Relaxed point defects in La2Si2O7 (P-1)

Each is one defect in a periodic cell, named by the atoms that it adds and removes. Nearby atoms may have rearranged, and its site needn't be the most stable one. Unless it was free, the lattice is the bulk crystal's, which may come from another functional.

P in place of one Si atom (La16O56PSi15, charge +1), relaxed in HSE06:
88
Lattice="6.691 -6.8692 0.002 6.9499 6.8785 -0.0353 0.4012 1.5871 12.4097" pbc="T T T"
O 4.831 0.712 0.217
O 11.608 0.724 0.157
O 9.46 2.239 0.546
O 6.845 -2.105 0.628
O 2.646 2.233 0.56
O 6.926 4.691 0.577
P 7.959 -1.154 1.089
Si 8.078 5.747 1.056
Si 10.788 1.67 1.244
Si 3.975 1.674 1.27
La 4.571 -1.582 1.707
La 11.536 -1.534 1.684
O 7.395 0.07 1.75
O 0.425 0.114 1.801
La 7.323 -4.388 1.926
La 7.484 2.61 1.889
O 4.807 -4.095 1.968
O 8.912 -1.944 1.998
O 4.939 2.782 1.971
O 9.073 4.9 2.042
O 3.612 0.586 2.415
O 10.462 0.578 2.394
O 6.381 -2.341 3.576
O 6.51 4.516 3.579
O 8.894 -3.926 4.129
O 9.035 2.935 4.112
O 6.854 1.475 4.202
O 6.713 -5.389 4.26
O 4.175 -1.17 4.273
O 10.996 -1.178 4.254
La 8.566 -1.462 4.434
La 11.276 1.485 4.446
La 8.693 5.433 4.387
La 4.465 1.486 4.456
Si 5.389 -2.076 4.837
Si 5.515 4.79 4.839
Si 7.993 -4.889 5.084
Si 8.12 1.975 5.052
O 2.269 0.739 5.522
O 9.081 0.728 5.503
O 4.867 -3.369 5.627
O 4.989 3.502 5.631
O 6.338 -1.181 5.88
O 6.456 5.691 5.878
O 7.71 2.784 6.443
O 7.588 -4.073 6.471
O 9.069 -1.901 6.745
O 9.196 4.962 6.714
O 4.962 0.868 6.845
O 11.775 0.868 6.84
Si 5.928 -0.377 7.272
Si 6.054 6.493 7.275
Si 8.534 -3.196 7.529
Si 8.66 3.667 7.495
La 2.765 0.119 7.926
La 9.59 0.136 7.922
La 5.357 -3.828 7.985
La 5.478 3.039 8.001
O 7.213 0.115 8.091
O 9.867 2.749 8.061
O 3.043 2.755 8.094
O 7.342 6.991 8.085
O 5.031 -1.338 8.229
O 5.149 5.543 8.234
O 7.542 -2.908 8.782
O 7.678 3.958 8.757
O 3.623 1.018 9.966
O 10.373 1.038 10.006
O 4.973 -3.306 10.308
O 5.099 3.565 10.325
O 9.102 -1.18 10.42
La 6.561 -0.96 10.401
O 9.25 5.715 10.38
La 6.709 5.925 10.443
O 6.758 1.435 10.572
O 13.596 1.457 10.563
La 9.41 3.219 10.649
La 2.585 3.17 10.689
Si 3.277 -0.065 11.112
Si 10.071 -0.088 11.116
Si 5.979 -4.146 11.289
Si 6.116 2.713 11.285
O 7.129 -3.089 11.784
O 4.593 -0.646 11.83
O 11.393 -0.619 11.841
O 7.283 3.76 11.759
O 9.204 0.844 12.239
O 2.457 0.885 12.206

P in place of one Si atom (La16O56PSi15, atomic moments summing to 0.5 μB), relaxed in HSE06:
88
Lattice="6.691 -6.8692 0.002 6.9499 6.8785 -0.0353 0.4012 1.5871 12.4097" pbc="T T T"
O 11.564 0.737 0.141
O 4.761 0.738 0.246
O 2.626 2.326 0.465
O 6.879 -2.12 0.638
O 9.447 2.25 0.579
O 6.932 4.642 0.561
P 8.014 -1.189 1.073
Si 8.052 5.729 1.055
Si 3.873 1.71 1.28
Si 10.787 1.688 1.265
La 11.564 -1.524 1.683
O 7.516 0.055 1.733
La 4.594 -1.455 1.774
O 0.301 0.071 1.753
La 7.344 -4.425 1.934
La 7.419 2.54 1.911
O 4.837 -4.114 1.994
O 8.967 -1.981 1.981
O 4.855 2.801 1.992
O 9.058 4.936 2.061
O 10.469 0.581 2.406
O 3.251 0.703 2.388
O 6.392 -2.353 3.593
O 6.515 4.505 3.565
O 8.869 -3.865 4.136
O 6.952 1.514 4.213
O 9.12 2.983 4.169
O 6.753 -5.414 4.257
O 4.148 -1.201 4.295
O 11.004 -1.185 4.252
La 4.534 1.4 4.347
La 8.564 -1.422 4.39
La 11.313 1.499 4.434
La 8.689 5.463 4.368
Si 5.397 -2.075 4.842
Si 5.516 4.768 4.826
Si 8.028 -4.876 5.078
Si 8.196 2.012 5.077
O 2.295 0.747 5.51
O 9.143 0.75 5.519
O 5.019 3.471 5.611
O 4.905 -3.368 5.65
O 6.337 -1.15 5.869
O 6.458 5.682 5.865
O 7.596 -4.098 6.481
O 7.744 2.785 6.474
O 9.053 -1.892 6.718
O 9.198 4.979 6.729
O 11.801 0.871 6.834
O 4.978 0.874 6.857
Si 5.943 -0.367 7.278
Si 6.068 6.487 7.262
Si 8.539 -3.189 7.51
Si 8.68 3.685 7.518
La 2.786 0.137 7.888
La 9.602 0.131 7.903
La 5.368 -3.836 7.993
La 5.483 3.041 7.953
O 7.23 0.117 8.099
O 3.058 2.778 8.082
O 9.887 2.771 8.083
O 7.356 6.972 8.079
O 5.045 -1.336 8.224
O 5.152 5.538 8.212
O 7.547 -2.91 8.767
O 7.685 3.954 8.777
O 3.582 1.011 9.956
O 10.391 1.037 9.981
O 4.965 -3.288 10.308
O 5.094 3.539 10.313
O 9.13 -1.186 10.37
La 6.549 -0.964 10.429
O 9.259 5.689 10.412
La 6.732 5.901 10.445
O 13.558 1.458 10.545
O 6.722 1.404 10.628
La 2.572 3.163 10.663
La 9.423 3.212 10.688
Si 3.272 -0.064 11.125
Si 10.105 -0.108 11.079
Si 5.96 -4.143 11.29
Si 6.078 2.697 11.311
O 7.117 -3.098 11.783
O 4.607 -0.603 11.832
O 11.428 -0.627 11.807
O 7.263 3.724 11.784
O 9.241 0.801 12.21
O 2.422 0.885 12.201

P in place of one Si atom (La16O56PSi15, charge -1), loosely relaxed in HSE06:
88
Lattice="6.691 -6.8692 0.002 6.9499 6.8785 -0.0353 0.4012 1.5871 12.4097" pbc="T T T"
O 4.785 0.757 0.218
O 11.674 0.775 0.265
O 6.881 -1.922 0.646
O 2.599 2.214 0.609
O 9.441 2.257 0.603
O 6.89 4.772 0.593
Si 8.091 5.769 1.089
P 8.054 -0.905 1.154
Si 3.933 1.673 1.313
Si 10.776 1.706 1.302
La 4.652 -1.544 1.72
La 11.405 -1.539 1.711
O 0.547 0.194 1.826
La 7.325 -4.271 1.952
O 4.774 -4.042 2.022
La 7.432 2.616 1.965
O 4.899 2.787 1.999
O 8.872 -1.953 2.105
O 9.038 4.869 2.082
O 7.271 0.005 2.188
O 3.641 0.57 2.46
O 10.441 0.624 2.46
O 6.494 4.491 3.54
O 6.342 -2.431 3.651
O 8.896 -3.946 4.165
O 9.002 2.953 4.181
O 6.696 -5.384 4.253
O 4.164 -1.194 4.316
O 10.984 -1.194 4.294
O 6.803 1.533 4.316
La 8.492 -1.413 4.387
La 8.7 5.425 4.389
La 4.445 1.477 4.531
La 11.284 1.487 4.486
Si 5.527 4.77 4.825
Si 5.355 -2.118 4.9
Si 7.974 -4.909 5.093
Si 8.102 1.985 5.125
O 2.239 0.711 5.543
O 9.069 0.726 5.512
O 5.047 3.474 5.627
O 4.817 -3.393 5.706
O 6.543 5.729 5.75
O 6.31 -1.202 5.91
O 7.539 -4.125 6.479
O 7.713 2.743 6.541
O 8.999 -1.943 6.719
O 11.792 0.8 6.774
O 9.203 4.911 6.754
O 4.938 0.815 6.897
Si 6.064 6.411 7.196
Si 5.897 -0.443 7.331
Si 8.494 -3.237 7.523
Si 8.669 3.635 7.569
La 9.638 0.039 7.862
O 5.154 5.286 7.887
La 2.761 0.067 7.959
La 5.339 -3.924 8.079
O 7.203 0.054 8.12
O 3.009 2.702 8.06
La 5.468 2.966 8.11
O 7.291 6.93 8.1
O 4.963 -1.406 8.229
O 9.851 2.681 8.152
O 7.491 -2.981 8.771
O 7.697 3.978 8.82
O 11.333 0.35 9.59
O 3.604 1.061 9.969
O 9.356 -1.424 10.139
O 11.8 3.369 10.318
O 6.44 1.679 10.351
O 5.009 3.822 10.399
O 9.274 5.773 10.392
La 6.908 -0.613 10.542
La 6.641 6.09 10.47
O 9.063 0.936 10.619
Si 10.257 -0.167 10.715
La 2.476 3.135 10.693
La 9.334 3.25 10.7
O 6.86 -5.27 10.752
Si 3.346 -0.046 11.124
Si 5.993 2.888 11.289
Si 5.99 -4.062 11.366
O 7.054 -2.9 11.808
O 4.699 -0.598 11.794
O 7.231 3.798 11.835
O 11.204 -0.492 11.974
O 2.551 0.848 12.278

P in place of one Si atom (La16O56PSi15, charge -2, atomic moments summing to 0.5 μB), relaxed in HSE06:
88
Lattice="6.691 -6.8692 0.002 6.9499 6.8785 -0.0353 0.4012 1.5871 12.4097" pbc="T T T"
O 4.72 0.665 0.076
O 11.704 0.706 0.255
O 6.942 4.714 0.537
O 9.43 2.055 0.591
O 2.604 2.261 0.593
O 6.887 -2.081 0.708
Si 8.113 5.726 1.054
Si 3.96 1.633 1.19
Si 10.765 1.546 1.322
P 8.066 -1.242 1.372
La 11.495 -1.679 1.629
O 5.056 2.689 1.732
La 4.582 -1.591 1.768
O 0.571 0.144 1.8
La 7.462 2.576 1.876
La 7.22 -4.398 1.965
O 4.701 -4.151 2.045
O 7.41 0.043 1.959
O 9.06 4.833 2.045
O 3.669 0.601 2.395
O 10.487 0.437 2.481
O 10.689 -2.556 3.644
O 6.287 -2.382 3.572
O 6.397 4.791 3.562
O 8.621 -4.009 4.098
O 8.917 2.963 4.126
O 6.666 1.683 4.178
O 6.561 -5.506 4.291
O 4.111 -1.19 4.264
La 8.709 -1.507 4.382
La 4.309 1.824 4.417
La 8.572 5.452 4.407
La 11.166 1.553 4.544
Si 5.24 4.887 4.786
Si 5.347 -2.041 4.858
Si 7.817 -4.973 5.119
O 10.928 -0.71 5.14
Si 7.959 2.03 5.056
O 2.204 0.744 5.534
O 8.865 0.753 5.469
O 4.84 -3.313 5.704
O 5.048 3.588 5.778
O 6.58 5.683 5.841
O 6.327 -1.149 5.858
O 7.456 -4.183 6.522
O 7.639 2.819 6.475
O 8.956 -2.044 6.711
O 9.24 4.915 6.748
O 4.996 0.895 6.846
O 11.949 0.955 6.895
Si 6.155 6.476 7.198
Si 5.963 -0.361 7.27
Si 8.436 -3.302 7.543
Si 8.63 3.648 7.516
La 9.753 -0.036 7.702
La 2.831 0.075 7.923
La 5.465 3.044 8.023
La 5.282 -3.839 8.07
O 7.289 0.064 8.074
O 2.969 2.666 8.079
O 9.784 2.659 8.089
O 5.215 5.473 8.073
O 7.397 6.925 8.141
O 5.035 -1.299 8.226
O 7.476 -2.999 8.811
O 7.677 3.983 8.785
O 11.008 0.655 9.632
O 3.584 1.031 9.968
O 9.273 -1.314 10.108
O 6.466 1.632 10.257
O 11.792 3.433 10.344
O 4.972 3.767 10.336
O 9.28 5.704 10.429
La 6.61 6.053 10.37
La 6.865 -0.654 10.488
La 9.323 3.17 10.631
O 13.747 1.562 10.666
La 2.496 3.137 10.675
Si 10.155 -0.095 10.791
Si 3.341 -0.083 11.115
Si 5.982 2.828 11.196
Si 5.977 -4.09 11.343
O 8.979 0.92 11.26
O 7.215 3.744 11.733
O 7.073 -2.96 11.789
O 4.698 -0.623 11.792
O 11.272 -0.591 11.845
O 2.548 0.847 12.248

P in place of one Si atom (La16O56PSi15, charge -3), relaxed in HSE06:
88
Lattice="6.691 -6.8692 0.002 6.9499 6.8785 -0.0353 0.4012 1.5871 12.4097" pbc="T T T"
O 4.744 0.642 0.088
O 11.72 0.711 0.251
O 6.899 4.757 0.54
O 9.432 2.031 0.615
O 2.639 2.249 0.571
O 6.884 -2.014 0.732
Si 8.091 5.748 1.062
Si 3.974 1.611 1.196
Si 10.788 1.542 1.329
P 8.202 -1.238 1.388
La 11.39 -1.719 1.622
O 5.073 2.669 1.736
La 4.607 -1.615 1.772
O 0.632 0.196 1.813
La 7.474 2.56 1.92
La 7.262 -4.263 1.961
O 4.7 -4.131 2.033
O 9.024 4.813 2.037
O 7.576 -0.064 2.319
O 3.69 0.59 2.408
O 10.546 0.441 2.5
O 6.248 -2.438 3.599
O 6.378 4.804 3.557
O 3.999 4.277 3.673
O 8.607 -4.003 4.118
O 8.902 2.985 4.139
O 6.642 1.733 4.214
O 6.549 -5.52 4.322
La 8.625 -1.466 4.289
O 4.078 -1.222 4.271
La 4.285 1.868 4.427
La 8.542 5.485 4.376
La 11.173 1.543 4.547
Si 5.222 4.887 4.784
Si 5.311 -2.065 4.874
Si 7.806 -4.971 5.128
O 10.909 -0.711 5.137
Si 7.95 2.054 5.075
O 2.201 0.751 5.544
O 8.856 0.777 5.474
O 4.814 -3.326 5.739
O 6.297 -1.15 5.846
O 5.061 3.599 5.8
O 6.583 5.696 5.826
O 7.44 -4.189 6.534
O 7.637 2.819 6.507
O 8.932 -2.041 6.699
O 9.221 4.919 6.747
O 4.985 0.894 6.855
O 11.934 0.941 6.882
Si 6.144 6.465 7.188
Si 5.942 -0.374 7.268
Si 8.425 -3.294 7.537
Si 8.63 3.657 7.533
La 9.739 -0.058 7.655
La 2.825 0.071 7.913
La 5.466 3.037 8.037
O 5.212 5.436 8.033
La 5.284 -3.867 8.082
O 7.273 0.045 8.064
O 2.96 2.671 8.069
O 9.786 2.671 8.11
O 7.378 6.925 8.138
O 4.999 -1.319 8.198
O 7.463 -3.003 8.806
O 7.682 3.996 8.806
O 11.138 0.568 9.568
O 9.33 -1.378 10.039
O 3.578 1.033 9.963
O 6.432 1.652 10.232
O 11.776 3.409 10.348
O 4.981 3.787 10.358
O 9.283 5.711 10.421
La 6.6 6.082 10.37
La 6.93 -0.603 10.521
La 9.322 3.196 10.644
O 6.823 -5.282 10.695
Si 10.189 -0.125 10.688
La 2.481 3.128 10.667
O 8.956 0.902 10.924
Si 3.344 -0.08 11.116
Si 5.983 2.832 11.204
Si 5.986 -4.071 11.346
O 7.067 -2.921 11.772
O 4.703 -0.623 11.783
O 11.247 -0.579 11.813
O 7.229 3.715 11.765
O 2.543 0.838 12.247
